Relaxed surfaces of Co10GaB3 (Fm-3m)

Miller indices refer to the conventional cell with roughly a = 10.4 Å. A slab's termination, or an adsorbate's site, needn't be the most stable one. Unless it was free, the lattice is the bulk crystal's, which may come from another functional.

A (111) slab with O added as an adsorbate (B12Co40Ga4O, net moment 48.6 μB), relaxed in RPBE with the first 28 atoms held:
57
Lattice="7.4267 0 0 -3.7133 6.4317 0 0 0 25.2555" pbc="T T F"
Ga 0 4.288 5.425
Co -1.24 2.153 5.859
Co 1.24 2.153 5.859
Co -2.469 4.281 5.859
Co 2.469 4.281 5.859
Co -1.228 6.429 5.859
Co 1.228 6.429 5.859
Co 3.713 2.144 6.61
B 2.068 1.194 7.478
B 5.359 1.194 7.478
B 3.713 4.044 7.478
Co 0 1.428 7.812
Co -2.477 5.718 7.812
Co 2.477 5.718 7.812
Co -1.821 3.236 8.034
Co 1.821 3.236 8.034
Co 0 6.391 8.034
Co 1.966 1.135 9.505
Co 5.46 1.135 9.505
Co 3.713 4.161 9.505
Co 0 2.854 9.796
Co -1.242 5.005 9.796
Co 1.242 5.005 9.796
B 3.713 0.24 10.138
B 2.065 3.096 10.138
B 5.362 3.096 10.138
Ga 0 0 10.308
Co 3.713 2.144 10.932
Co 2.47 0.007 11.822
Co 4.96 0.014 11.841
Co 1.237 2.134 11.826
Co 6.181 2.129 11.841
Co 2.484 4.293 11.826
Co 4.942 4.289 11.822
Co 7.42 0.004 12.738
Ga 3.726 2.136 13.323
B -0.002 1.906 13.527
B -2.048 5.47 13.5
B 2.062 5.48 13.527
Co 1.248 3.567 13.839
Co -1.255 3.55 13.856
Co 0.011 5.743 13.856
Co 1.78 1.018 14.123
Co 3.722 4.381 14.123
Co 5.646 1.028 14.21
Co -1.952 5.415 15.545
Co 0.009 1.972 15.576
Co 2.01 5.438 15.576
Co 2.393 2.906 15.84
Co 3.633 0.665 15.893
Co 4.954 2.953 15.893
B 1.618 0.944 16.149
B 3.705 4.559 16.149
Ga 0.032 4.269 16.204
B 5.82 0.928 16.446
Co -3.617 6.376 17.002
O 4.862 1.481 17.259

A (111) slab with O added as an adsorbate (B12Co40Ga4O, net moment 46.4 μB), relaxed in RPBE with the first 28 atoms held:
57
Lattice="7.4267 0 0 -3.7133 6.4317 0 0 0 25.2555" pbc="T T F"
Co 0 0 5.814
B 1.649 0.952 6.588
B 5.777 0.952 6.588
Ga 0 4.288 6.572
B 3.713 4.527 6.588
Co 3.713 0.686 6.916
Co 2.45 2.873 6.916
Co 4.976 2.873 6.916
Co 0 1.989 7.181
Co -1.99 5.437 7.181
Co 1.99 5.437 7.181
Co 1.764 1.019 8.617
Co 5.662 1.019 8.617
Co 3.713 4.394 8.617
Co -1.25 3.566 8.918
Co 1.25 3.566 8.918
Co 0 5.731 8.918
B 0 1.904 9.246
B -2.065 5.48 9.246
B 2.065 5.48 9.246
Ga 3.713 2.144 9.416
Co 0 0 10.039
Co 2.472 0.007 10.932
Co 4.955 0.007 10.932
Co 1.242 2.137 10.932
Co 6.185 2.137 10.932
Co 2.483 4.288 10.932
Co 4.944 4.288 10.932
Co 3.711 2.146 11.811
Ga -0.001 0.001 12.452
B 3.713 0.246 12.626
B 2.069 3.093 12.622
B 5.357 3.094 12.626
Co 0 2.867 12.948
Co 1.23 4.999 12.948
Co -1.238 5.003 12.964
Co 5.443 1.146 13.249
Co 1.978 1.138 13.256
Co 3.716 4.15 13.256
Co 3.708 0.083 14.716
Co 1.93 3.174 14.699
Co 5.496 3.18 14.716
Co 0.003 1.42 14.918
Co 2.485 5.719 14.918
Co -2.466 5.712 14.951
B 2.074 1.188 15.299
B 5.358 1.195 15.278
B 3.722 4.043 15.299
Ga -0.001 4.289 15.822
Co 3.709 2.147 16.256
Co 4.931 0.001 16.877
Co -1.248 2.162 16.877
Co 1.212 2.192 16.88
Co 2.422 4.287 16.88
Co 2.472 0.037 17.002
Co 4.917 4.274 17.003
O -1.989 5.437 18.244
